Relaxed structures from a DFT study of S substituting for Sc at the coincidence interface of Al3Sc(111) with Si-terminated 3C-SiC(111)

They can include metastable forms and reference structures, such as a clean host or a free molecule. Learned potentials proposed many of the starting structures, and made any amorphous part.

A periodic cell (Al72C52SSc23Si52), relaxed in r2SCAN with the first 42 atoms held:
200
Lattice="11.5584 0 0 -5.7792 10.0099 0 -5.7792 3.3366 24.418" pbc="T T T"
Si -1.353 5.386 20.948
Si -3.546 7.731 20.938
Si -0.467 8.432 20.938
Si -5.741 10.021 20.948
Si -2.613 10.748 20.938
Si 0.468 11.504 20.948
Si 0.934 3.042 20.951
Si 4.047 3.822 20.981
Si -4.425 4.646 20.951
Si 1.764 6.127 20.981
Si -6.657 6.952 20.981
Si 2.645 9.213 20.951
Si -7.988 12.307 20.989
C -3.136 5.917 21.523
C -0.034 6.62 21.521
C -5.331 8.262 21.521
C -2.209 8.97 21.458
C 0.899 9.693 21.523
C -4.389 11.3 21.523
C -1.26 12.028 21.521
C -0.912 3.6 21.637
C 2.263 4.311 21.634
C -6.189 5.163 21.634
C 3.079 7.427 21.634
C -7.508 10.533 21.637
C -9.764 12.778 21.637
Sc -5.177 3.928 23.545
Al -2.055 3.921 23.535
Sc 0.688 4.052 23.545
Al -0.542 6.639 23.52
Al -5.061 8.692 23.52
Sc -7.916 8.92 23.545
Al -6.658 11.362 23.535
Al -9.471 11.628 23.535
Al -1.023 11.58 23.52
Al 3.391 4.073 23.639
Al -6.547 6.259 23.639
Al -3.393 6.317 23.55
Al 2.309 6.569 23.639
Al 0.681 9.271 23.55
Al -3.914 11.323 23.55
Sc -2.209 8.97 23.655
Al -0.746 1.418 1.533
Al 2.143 1.413 1.468
Al 5.041 1.483 1.461
Al 7.857 1.468 1.532
Sc 0.725 3.884 1.471
Al -2.181 4.004 1.533
Al 3.622 3.964 1.528
Sc 6.508 4.044 1.47
Al -0.761 6.436 1.46
Al 2.099 6.423 1.528
Al -3.619 6.508 1.468
Al 4.989 6.513 1.527
Al -5.13 8.982 1.459
Sc -2.209 8.97 1.502
Al 0.627 8.981 1.468
Sc 3.478 8.972 1.47
Sc 3.581 2.285 3.838
Sc 9.349 2.297 3.85
Sc 0.664 7.296 3.837
Sc 6.463 7.318 3.837
Al 0.687 2.281 3.862
Al 6.463 2.306 3.873
Al -0.759 4.791 3.873
Al 2.135 4.789 3.875
Al 5.016 4.813 3.876
Al 7.914 4.813 3.861
Al -2.21 7.296 3.868
Al 3.556 7.298 3.876
Al -3.659 9.808 3.869
Al -0.76 9.806 3.867
Al 2.107 9.805 3.862
Al 5.003 9.802 3.873
Al -0.766 3.143 6.224
Al 2.127 3.137 6.227
Al 5.014 3.115 6.234
Al 7.892 3.125 6.222
Al 0.664 5.639 6.232
Al 6.449 5.633 6.228
Al -3.663 8.148 6.242
Al -0.774 8.125 6.239
Al 2.127 8.128 6.227
Al 5.024 8.144 6.231
Al -2.198 10.637 6.24
Al 3.577 10.631 6.222
Sc -2.236 5.642 6.261
Sc 3.567 5.633 6.283
Sc 0.683 10.614 6.261
Sc -5.082 10.654 6.26
Al 5.073 1.422 8.64
Al 7.972 1.418 8.614
Al -0.764 1.543 8.611
Al 2.188 1.518 8.642
Al -2.285 3.925 8.612
Al 3.587 3.946 8.637
Sc 6.411 3.92 8.57
Sc 0.66 4.025 8.57
Al -0.835 6.434 8.642
Al -3.738 6.496 8.642
Al 2.095 6.457 8.637
Al 5.016 6.494 8.637
Al 0.692 8.885 8.644
Al -5.097 9.044 8.64
Sc -2.213 8.97 8.604
Sc 3.627 8.952 8.57
Al 6.795 2.167 10.922
Al -1.05 4.57 10.921
Al 2.215 4.796 10.95
Al 3.515 7.219 10.95
Al -6.605 10.162 10.921
Al 0.82 2.466 10.967
Al -3.879 4.837 10.967
Al 4.964 4.882 10.951
Al -2.4 7.291 10.977
Al -0.667 9.646 10.978
Al 2.196 9.595 10.966
Al -3.572 9.97 10.977
Sc 3.85 2.275 11.079
Sc 0.516 7.066 11.079
Sc -5.227 7.556 11.078
S -2.21 2.299 11.472
Si 0.886 3.012 13.43
Si 4.011 3.873 13.416
Si -4.377 4.62 13.43
Si -1.288 5.357 13.411
Si 1.824 6.131 13.416
Si 4.873 6.895 13.417
Si -3.459 7.644 13.407
Si -0.438 8.551 13.408
Si 2.641 9.268 13.429
Si -5.799 9.978 13.411
Si -2.733 10.714 13.408
Si 0.458 11.574 13.412
Si -2.209 2.297 13.612
C 4.421 2.042 13.968
C 2.228 4.34 14.047
C 5.361 5.118 14.049
C 0.033 6.692 13.967
C 3.12 7.442 14.047
C -5.304 8.166 13.968
C 7.575 2.823 14.107
C -0.866 3.57 14.107
C -3.048 5.88 14.079
C -2.21 8.97 14.059
C 0.885 9.789 14.079
C -7.558 10.507 14.106
C -4.466 11.241 14.079
Si 2.231 4.353 15.947
Si 5.348 5.114 15.948
Si 0.025 6.682 15.917
Si 3.13 7.433 15.947
Si -5.308 8.179 15.918
Si -2.209 8.97 15.947
Si -1.345 12.049 15.917
Si -3.998 2.811 15.986
Si -0.869 3.589 15.986
Si -3.077 5.882 15.959
Si 0.898 9.762 15.959
Si -7.54 10.501 15.986
Si -4.449 11.265 15.959
C 2.669 2.556 16.543
C -4.872 6.392 16.544
C -1.751 7.176 16.54
C 1.355 7.953 16.543
C -3.992 9.47 16.54
C -0.885 10.264 16.539
C 5.773 3.314 16.55
C -2.656 4.089 16.581
C 0.46 4.885 16.55
C 3.57 5.633 16.555
C -7.082 8.701 16.55
C 2.241 11.024 16.581
C -6.213 11.797 16.581
Si -1.765 7.175 18.44
Si 1.347 7.941 18.45
Si -3.986 9.483 18.44
Si -0.876 10.252 18.439
Si 2.684 2.555 18.45
Si 5.783 3.307 18.455
Si -2.657 4.088 18.467
Si 0.449 4.881 18.455
Si 3.57 5.634 18.46
Si -4.878 6.405 18.45
Si -7.08 8.713 18.455
Si 2.244 11.023 18.467
Si -6.213 11.8 18.467
C -3.551 7.685 19.029
C -0.424 8.45 19.029
C -2.651 10.776 19.029
C 0.894 3.088 19.059
C 4.017 3.841 19.074
C -4.446 4.588 19.059
C -1.338 5.372 19.051
C 1.795 6.143 19.074
C -6.659 6.917 19.074
C 2.704 9.224 19.059
C -5.761 10.015 19.051
C 0.472 11.524 19.051
C -7.988 12.307 19.09

A periodic cell (Al72C52SSc23Si52), relaxed in r2SCAN with the first 42 atoms held:
200
Lattice="11.5584 0 0 -5.7792 10.0099 0 -5.7792 3.3366 24.418" pbc="T T T"
Si -1.353 5.386 20.948
Si -3.546 7.731 20.938
Si -0.467 8.432 20.938
Si -5.741 10.021 20.948
Si -2.613 10.748 20.938
Si 0.468 11.504 20.948
Si 0.934 3.042 20.951
Si 4.047 3.822 20.981
Si -4.425 4.646 20.951
Si 1.764 6.127 20.981
Si -6.657 6.952 20.981
Si 2.645 9.213 20.951
Si -7.988 12.307 20.989
C -3.136 5.917 21.523
C -0.034 6.62 21.521
C -5.331 8.262 21.521
C -2.209 8.97 21.458
C 0.899 9.693 21.523
C -4.389 11.3 21.523
C -1.26 12.028 21.521
C -0.912 3.6 21.637
C 2.263 4.311 21.634
C -6.189 5.163 21.634
C 3.079 7.427 21.634
C -7.508 10.533 21.637
C -9.764 12.778 21.637
Sc -5.177 3.928 23.545
Al -2.055 3.921 23.535
Sc 0.688 4.052 23.545
Al -0.542 6.639 23.52
Al -5.061 8.692 23.52
Sc -7.916 8.92 23.545
Al -6.658 11.362 23.535
Al -9.471 11.628 23.535
Al -1.023 11.58 23.52
Al 3.391 4.073 23.639
Al -6.547 6.259 23.639
Al -3.393 6.317 23.55
Al 2.309 6.569 23.639
Al 0.681 9.271 23.55
Al -3.914 11.323 23.55
Sc -2.209 8.97 23.655
Al 5.015 1.467 1.447
Al -5.154 8.962 1.443
Sc 3.447 8.955 1.449
Al -0.769 1.402 1.516
Al 2.12 1.395 1.454
Al 7.829 1.451 1.517
Sc 0.701 3.867 1.461
Al 3.599 3.945 1.508
Al -2.203 3.99 1.52
Sc 6.487 4.029 1.456
Al -0.785 6.422 1.452
Al 2.07 6.407 1.508
Al -3.644 6.494 1.457
Al 4.965 6.497 1.514
Sc -2.233 8.953 1.488
Al 0.599 8.962 1.453
Al 0.64 2.249 3.839
Sc 3.532 2.252 3.812
Al 6.412 2.274 3.845
Sc 9.3 2.265 3.81
Al -0.807 4.76 3.849
Al 2.084 4.755 3.838
Al 4.974 4.78 3.84
Al 7.864 4.784 3.837
Al -2.257 7.268 3.846
Sc 0.616 7.263 3.818
Al 3.509 7.269 3.834
Sc 6.419 7.288 3.815
Al -3.706 9.774 3.845
Al -0.81 9.773 3.845
Al 2.053 9.776 3.829
Al 4.958 9.768 3.834
Al -0.834 3.097 6.171
Al 2.055 3.091 6.199
Al 4.928 3.076 6.204
Al 7.821 3.086 6.171
Sc -2.307 5.604 6.23
Al 0.59 5.588 6.201
Sc 3.481 5.577 6.191
Al 6.369 5.578 6.192
Al -3.735 8.091 6.222
Al -0.847 8.081 6.216
Al 2.054 8.079 6.183
Al 4.946 8.084 6.174
Sc -5.156 10.592 6.229
Al -2.282 10.591 6.209
Sc 0.603 10.573 6.235
Al 3.507 10.594 6.156
Al -0.809 1.434 8.518
Al 7.818 1.369 8.524
Sc 6.35 3.837 8.547
Al -2.334 3.911 8.512
Sc 0.553 3.955 8.546
Al 4.934 6.437 8.502
Sc 3.52 8.971 8.468
Al 2.048 1.437 8.631
Al 4.918 1.38 8.613
Al 3.469 3.948 8.607
Al -0.918 6.418 8.632
Al 2.008 6.41 8.555
Sc -2.305 8.917 8.559
Al 0.591 8.867 8.643
Al -3.834 6.397 8.681
Al -5.175 8.877 8.682
Sc -2.282 2.213 10.72
Al 3.254 7.315 10.709
Al 6.43 2.066 10.924
Al 4.951 4.62 10.928
Al -1.042 4.728 10.929
Al 2.023 4.782 10.911
Al -6.478 9.858 10.893
Sc 3.544 2.252 11.021
Al 0.568 2.391 10.985
Al -3.819 4.649 10.95
Al -2.64 7.288 10.969
Al -0.828 9.646 10.965
Al 2.164 9.668 10.981
Al -3.728 9.825 10.977
Sc 0.445 7.119 11.099
S 5.298 6.843 11.524
Si -2.169 2.319 13.411
Si 0.922 3.039 13.441
Si 4.054 3.878 13.441
Si -4.352 4.623 13.445
Si -1.248 5.379 13.422
Si 1.869 6.149 13.415
Si -3.464 7.687 13.422
Si -0.424 8.58 13.431
Si 2.695 9.29 13.44
Si -2.696 10.734 13.437
Si 0.499 11.614 13.438
Si -5.779 9.978 13.452
Si 4.978 6.92 13.647
C 4.454 2.058 14.009
C 0.073 6.726 13.964
C 7.6 2.849 14.105
C -0.821 3.603 14.093
C 2.271 4.361 14.053
C 5.399 5.126 14.11
C -3.022 5.902 14.067
C 3.182 7.449 14.053
C -5.256 8.203 14.093
C -2.188 8.992 14.085
C 0.918 9.81 14.07
C -7.523 10.518 14.108
C -4.44 11.26 14.084
Si 0.051 6.698 15.92
Si -1.322 12.063 15.943
Si -3.962 2.826 15.971
Si -0.85 3.6 15.963
Si 2.256 4.371 15.957
Si 5.379 5.11 15.994
Si -3.056 5.896 15.957
Si 3.156 7.45 15.967
Si -5.272 8.216 15.985
Si -2.187 8.989 15.967
Si 0.926 9.782 15.96
Si -7.519 10.525 15.974
Si -4.429 11.287 15.971
C -1.73 7.189 16.542
C 1.378 7.969 16.547
C 2.688 2.573 16.557
C 5.8 3.318 16.575
C -2.631 4.103 16.576
C 0.482 4.901 16.552
C 3.592 5.646 16.575
C -4.845 6.403 16.572
C -7.064 8.721 16.577
C -3.961 9.5 16.575
C -0.859 10.275 16.553
C 2.263 11.04 16.58
C -6.194 11.815 16.581
Si -1.752 7.181 18.441
Si -0.859 10.26 18.447
Si 2.696 2.566 18.458
Si 5.8 3.31 18.466
Si -2.642 4.095 18.462
Si 0.461 4.89 18.453
Si 3.582 5.642 18.472
Si -4.861 6.41 18.465
Si 1.36 7.95 18.454
Si -7.072 8.725 18.466
Si -3.967 9.501 18.459
Si 2.257 11.032 18.464
Si -6.202 11.811 18.465
C -3.538 7.694 19.037
C -0.413 8.456 19.033
C -2.635 10.788 19.04
C 0.904 3.097 19.063
C 4.029 3.848 19.082
C -4.431 4.592 19.067
C -1.327 5.378 19.052
C 1.804 6.151 19.079
C -6.647 6.924 19.083
C 2.712 9.233 19.066
C -5.75 10.026 19.058
C 0.486 11.528 19.058
C -7.978 12.314 19.091

A slab (Al72C52SSc23Si52, net moment 0.9 μB), relaxed in r2SCAN with the first 42 atoms held:
200
Lattice="11.5584 0 0 -5.7792 10.0099 0 0 0 35.03" pbc="T T F"
Si 0.038 0.011 13.966
Si 3.166 0.738 13.956
Si 6.247 1.494 13.966
Si 9.35 2.297 14.007
Si 0.934 3.042 13.97
Si 4.047 3.822 13.999
Si 7.133 4.646 13.97
Si -1.353 5.386 13.966
Si 1.764 6.127 13.999
Si 4.901 6.952 13.999
Si -3.546 7.731 13.956
Si -0.467 8.432 13.956
Si 2.645 9.213 13.97
C 1.39 1.29 14.541
C 4.519 2.018 14.539
C -3.136 5.917 14.541
C -0.034 6.62 14.539
C 6.227 8.263 14.539
C -2.209 8.97 14.476
C 0.899 9.693 14.541
C 9.83 0.523 14.655
C 7.574 2.768 14.655
C -0.912 3.6 14.655
C 2.263 4.312 14.652
C 5.369 5.163 14.652
C 3.079 7.427 14.652
Al 4.756 1.57 16.538
Al -0.542 6.639 16.538
Al 6.497 8.692 16.538
Al 1.865 1.313 16.568
Al 10.68 1.352 16.554
Al 7.867 1.618 16.554
Al -2.055 3.921 16.554
Sc 6.381 3.928 16.563
Sc 0.688 4.052 16.563
Al -3.393 6.317 16.568
Sc 3.642 8.921 16.563
Al 0.681 9.271 16.568
Al 3.391 4.073 16.657
Al 5.011 6.259 16.657
Al 2.309 6.569 16.657
Sc -2.209 8.97 16.673
S 8.41 3.616 4.735
Si 0.01 0.013 6.466
Si 3.122 0.752 6.497
Si 9.236 2.445 6.505
Si 0.891 3.075 6.497
Si 4.018 3.82 6.472
Si 7.268 4.482 6.505
Si -1.312 5.385 6.499
Si 1.794 6.157 6.488
Si 4.933 6.906 6.459
Si -3.544 7.67 6.492
Si -0.431 8.454 6.502
Si 2.673 9.236 6.465
Si 6.244 1.523 6.565
C 9.763 0.578 6.978
C 5.423 5.079 6.98
C 3.15 7.431 7.048
C 1.343 1.283 7.068
C 4.453 2.035 7.083
C -0.889 3.595 7.091
C 2.24 4.36 7.064
C -3.091 5.874 7.089
C 0.023 6.67 7.078
C 6.235 8.213 7.052
C -2.215 8.963 7.067
C 0.903 9.727 7.087
C 7.532 2.767 7.27
Si 9.787 0.531 8.941
Si 5.376 5.105 8.941
Si 1.345 1.279 8.972
Si 4.454 2.039 8.986
Si -0.877 3.591 8.989
Si 2.24 4.357 8.968
Si -3.096 5.888 8.988
Si 0.018 6.664 8.977
Si 3.141 7.432 8.954
Si 6.239 8.209 8.957
Si -2.21 8.97 8.969
Si 0.909 9.729 8.988
Si 7.552 2.787 9.093
C 4.463 8.733 9.548
C 4.908 0.239 9.572
C 8.026 0.992 9.613
C -0.436 1.796 9.573
C 2.677 2.564 9.58
C 5.775 3.321 9.615
C 8.9 4.09 9.612
C 0.461 4.87 9.582
C 3.592 5.632 9.554
C 6.677 6.402 9.568
C -1.765 7.172 9.571
C 1.366 7.934 9.58
C -3.989 9.491 9.563
Si 4.91 0.234 11.466
Si 8.03 1 11.495
Si -0.436 1.79 11.474
Si 2.684 2.558 11.478
Si 5.782 3.316 11.497
Si 8.905 4.092 11.494
Si 0.451 4.87 11.479
Si 3.58 5.634 11.472
Si 6.675 6.41 11.472
Si -1.772 7.175 11.465
Si 1.354 7.933 11.478
Si 4.471 8.729 11.463
Si -3.983 9.493 11.46
C 0.017 0.01 12.065
C 3.134 0.768 12.052
C 6.256 1.513 12.072
C 9.351 2.296 12.107
C 0.892 3.082 12.081
C 4.016 3.845 12.102
C 7.116 4.594 12.087
C -1.335 5.372 12.075
C 1.8 6.136 12.091
C 4.897 6.926 12.086
C -3.555 7.69 12.05
C -0.422 8.443 12.053
C 2.705 9.22 12.088
Al 0.627 2.307 18.894
Sc 3.476 2.299 18.897
Al 6.431 2.31 18.889
Sc 9.351 2.297 18.923
Al 7.925 4.747 18.895
Al -0.738 4.821 18.887
Sc 6.508 7.219 18.896
Sc 0.73 7.384 18.896
Al 2.163 9.848 18.893
Al 5.023 9.772 18.888
Al 2.081 4.807 18.965
Al 5.034 4.755 18.964
Al -2.153 7.301 18.951
Al 3.602 7.339 18.964
Al -3.681 9.759 18.951
Al -0.787 9.852 18.951
Sc 0.67 0.623 21.25
Al 3.559 0.626 21.294
Sc 6.465 0.644 21.251
Al 9.355 0.621 21.281
Al -0.756 3.138 21.281
Al 2.106 3.135 21.282
Al 5.007 3.128 21.289
Al 7.9 3.133 21.281
Sc -2.194 5.626 21.25
Al 0.686 5.647 21.291
Sc 3.574 5.634 21.279
Al 6.47 5.613 21.281
Al -3.64 8.126 21.294
Al 5.028 8.128 21.292
Al -0.756 8.151 21.295
Al 2.143 8.153 21.282
Al -0.767 1.463 23.632
Al 2.12 1.46 23.645
Al 5.022 1.465 23.644
Al 7.911 1.469 23.631
Al -2.201 3.961 23.632
Al 3.573 3.961 23.649
Al -3.643 6.463 23.646
Al -0.76 6.465 23.643
Al 2.127 6.473 23.65
Al 5.024 6.469 23.649
Al -5.097 8.973 23.644
Al 0.687 8.98 23.644
Sc 0.689 3.966 23.658
Sc 6.463 3.969 23.658
Sc -2.205 8.971 23.679
Sc 3.573 8.968 23.659
Al 0.682 2.327 26.045
Sc 3.576 2.282 25.956
Al 6.467 2.327 26.042
Sc 9.354 2.298 25.983
Al -0.737 4.783 26.041
Al 7.886 4.784 26.043
Sc 0.672 7.31 25.957
Sc 6.478 7.311 25.956
Al 2.156 9.793 26.044
Al 4.993 9.795 26.041
Al 2.16 4.816 26.134
Al 4.992 4.817 26.133
Al -2.204 7.33 26.064
Al 3.573 7.271 26.135
Al -3.627 9.792 26.064
Al -0.784 9.792 26.065
Sc 0.676 0.634 28.346
Sc 6.472 0.636 28.347
Sc -2.203 5.625 28.345
Al 2.069 3.14 28.375
Al 5.08 3.142 28.371
Al 0.665 5.573 28.372
Al 6.49 5.58 28.372
Al 2.167 8.187 28.373
Al 4.981 8.186 28.373
Al 9.355 0.603 28.529
Al -0.736 3.144 28.528
Al 7.886 3.148 28.527
Al 3.574 0.642 28.554
Al -3.658 8.13 28.552
Al -0.749 8.133 28.555

A slab (Al72C52SSc23Si52, net moment 1 μB), relaxed in r2SCAN with the first 42 atoms held:
200
Lattice="11.5584 0 0 -5.7792 10.0099 0 0 0 35.03" pbc="T T F"
Si 0.038 0.011 13.966
Si 3.166 0.738 13.956
Si 6.247 1.494 13.966
Si 9.35 2.297 14.007
Si 0.934 3.042 13.97
Si 4.047 3.822 13.999
Si 7.133 4.646 13.97
Si -1.353 5.386 13.966
Si 1.764 6.127 13.999
Si 4.901 6.952 13.999
Si -3.546 7.731 13.956
Si -0.467 8.432 13.956
Si 2.645 9.213 13.97
C 1.39 1.29 14.541
C 4.519 2.018 14.539
C -3.136 5.917 14.541
C -0.034 6.62 14.539
C 6.227 8.263 14.539
C -2.209 8.97 14.476
C 0.899 9.693 14.541
C 9.83 0.523 14.655
C 7.574 2.768 14.655
C -0.912 3.6 14.655
C 2.263 4.312 14.652
C 5.369 5.163 14.652
C 3.079 7.427 14.652
Al 4.756 1.57 16.538
Al -0.542 6.639 16.538
Al 6.497 8.692 16.538
Al 1.865 1.313 16.568
Al 10.68 1.352 16.554
Al 7.867 1.618 16.554
Al -2.055 3.921 16.554
Sc 6.381 3.928 16.563
Sc 0.688 4.052 16.563
Al -3.393 6.317 16.568
Sc 3.642 8.921 16.563
Al 0.681 9.271 16.568
Al 3.391 4.073 16.657
Al 5.011 6.259 16.657
Al 2.309 6.569 16.657
Sc -2.209 8.97 16.673
Si 3.124 0.758 6.498
Si 6.238 1.525 6.497
Si 9.356 2.296 6.506
Si 0.903 3.071 6.503
Si 4.009 3.841 6.501
Si 7.128 4.599 6.502
Si -1.32 5.377 6.503
Si 1.788 6.153 6.501
Si 4.908 6.91 6.501
Si -3.543 7.683 6.499
Si -0.434 8.456 6.501
Si 2.686 9.226 6.498
Si -5.762 9.995 6.501
C 9.798 0.501 7.078
C 1.346 1.277 7.077
C 4.457 2.045 7.073
C 7.576 2.803 7.077
C -0.875 3.586 7.081
C 2.233 4.359 7.08
C 5.351 5.114 7.079
C -3.102 5.888 7.077
C 0.011 6.665 7.079
C 3.132 7.429 7.077
C 6.238 8.199 7.076
C -2.213 8.973 7.072
C 0.904 9.736 7.073
Si 9.798 0.502 8.98
Si 1.347 1.277 8.979
Si 4.459 2.041 8.976
Si 7.572 2.804 8.979
Si -0.878 3.586 8.982
Si 2.235 4.358 8.983
Si 5.348 5.115 8.982
Si -3.103 5.889 8.979
Si 0.012 6.664 8.98
Si 3.133 7.429 8.98
Si 6.239 8.201 8.978
Si -2.21 8.972 8.973
Si 0.906 9.736 8.976
C 4.908 0.243 9.569
C 8.023 1.008 9.582
C -0.432 1.793 9.583
C 2.68 2.564 9.582
C 5.793 3.318 9.584
C 8.898 4.089 9.583
C 0.456 4.87 9.586
C 3.573 5.633 9.59
C 6.675 6.399 9.584
C -1.769 7.172 9.571
C 1.357 7.939 9.583
C 4.465 8.714 9.584
C -3.988 9.489 9.571
Si 4.91 0.235 11.464
Si 8.024 1.012 11.477
Si -0.434 1.792 11.477
Si 2.688 2.557 11.479
Si 5.795 3.309 11.48
Si 8.9 4.087 11.478
Si 0.446 4.87 11.481
Si 3.571 5.634 11.489
Si 6.677 6.408 11.48
Si -1.775 7.173 11.465
Si 1.348 7.937 11.479
Si 4.471 8.721 11.48
Si -3.982 9.493 11.465
C 0.017 0.01 12.07
C 3.135 0.768 12.054
C 6.256 1.513 12.07
C 9.35 2.297 12.102
C 0.894 3.084 12.084
C 4.023 3.842 12.098
C 7.117 4.591 12.084
C -1.341 5.368 12.071
C 1.793 6.138 12.099
C 4.896 6.921 12.099
C -3.556 7.689 12.055
C -0.426 8.444 12.054
C 2.701 9.226 12.084
Al 0.627 2.307 18.893
Sc 3.476 2.3 18.898
Al 6.431 2.31 18.89
Sc 9.352 2.298 18.922
Al 7.924 4.747 18.893
Al -0.738 4.821 18.887
Sc 6.507 7.219 18.893
Sc 0.73 7.385 18.897
Al 2.163 9.848 18.894
Al 5.023 9.772 18.886
Al 2.081 4.809 18.964
Al 5.036 4.755 18.963
Al -2.153 7.301 18.951
Al 3.601 7.34 18.963
Al -3.681 9.76 18.95
Al -0.787 9.853 18.952
Sc 0.671 0.624 21.249
Sc -2.194 5.628 21.249
Al 3.558 0.626 21.296
Sc 6.465 0.645 21.258
Al 9.358 0.621 21.276
Al -0.755 3.139 21.278
Al 2.107 3.138 21.283
Al 5.005 3.128 21.289
Al 7.9 3.136 21.276
Al 0.688 5.648 21.293
Sc 3.574 5.635 21.278
Al 6.467 5.613 21.277
Al -3.641 8.127 21.294
Al 5.027 8.128 21.288
Al -0.757 8.151 21.298
Al 2.141 8.153 21.282
Al -0.761 1.461 23.628
Al 2.122 1.465 23.649
Al 7.916 1.474 23.629
Al -2.202 3.969 23.628
Al -3.646 6.464 23.64
Al -0.756 6.468 23.647
Al 5.022 6.469 23.643
Al -5.099 8.972 23.638
Al 0.688 8.977 23.65
Al 5.019 1.47 23.651
Sc 0.682 3.964 23.652
Al 3.568 3.966 23.656
Sc 6.456 3.97 23.651
Al 2.127 6.468 23.658
Sc -2.204 8.973 23.683
Sc 3.569 8.964 23.652
Sc 6.477 7.312 25.947
Al 0.684 2.345 26.049
Sc 3.577 2.289 25.983
Al 6.478 2.314 26.024
Sc 9.368 2.308 25.964
Al -0.723 4.779 26.047
Al 7.89 4.787 26.026
Sc 0.678 7.312 25.983
Al 2.148 9.811 26.026
Al 4.996 9.798 26.023
Al 2.161 4.819 26.093
Al 4.986 4.824 26.146
Al -2.196 7.328 26.067
Al 3.575 7.265 26.147
Al -3.626 9.803 26.066
Al -0.783 9.794 26.075
Sc 0.676 0.643 28.334
Al 5.13 3.141 28.331
Sc -2.198 5.623 28.336
Al 6.527 5.577 28.347
Al 2.191 8.232 28.333
Al 4.994 8.221 28.347
Sc 6.473 0.638 28.352
Al 9.358 0.618 28.517
Al -0.757 3.134 28.482
Al 2.122 3.089 28.509
Al 7.9 3.146 28.515
Al 0.644 5.648 28.508
Al 3.56 0.628 28.553
Al -3.674 8.123 28.552
Al -0.77 8.131 28.554
S 2.417 4.967 29.729
